Relaxed crystal structures

LaPdSb (F-43m), relaxed in r2SCAN:
{"group": "F-43m", "cell": {"a": 6.83}, "sites": [["La", "4a", 0, 0, 0], ["Pd", "4c", 0.25, 0.25, 0.25], ["Sb", "4b", 0.5, 0.5, 0.5]]}
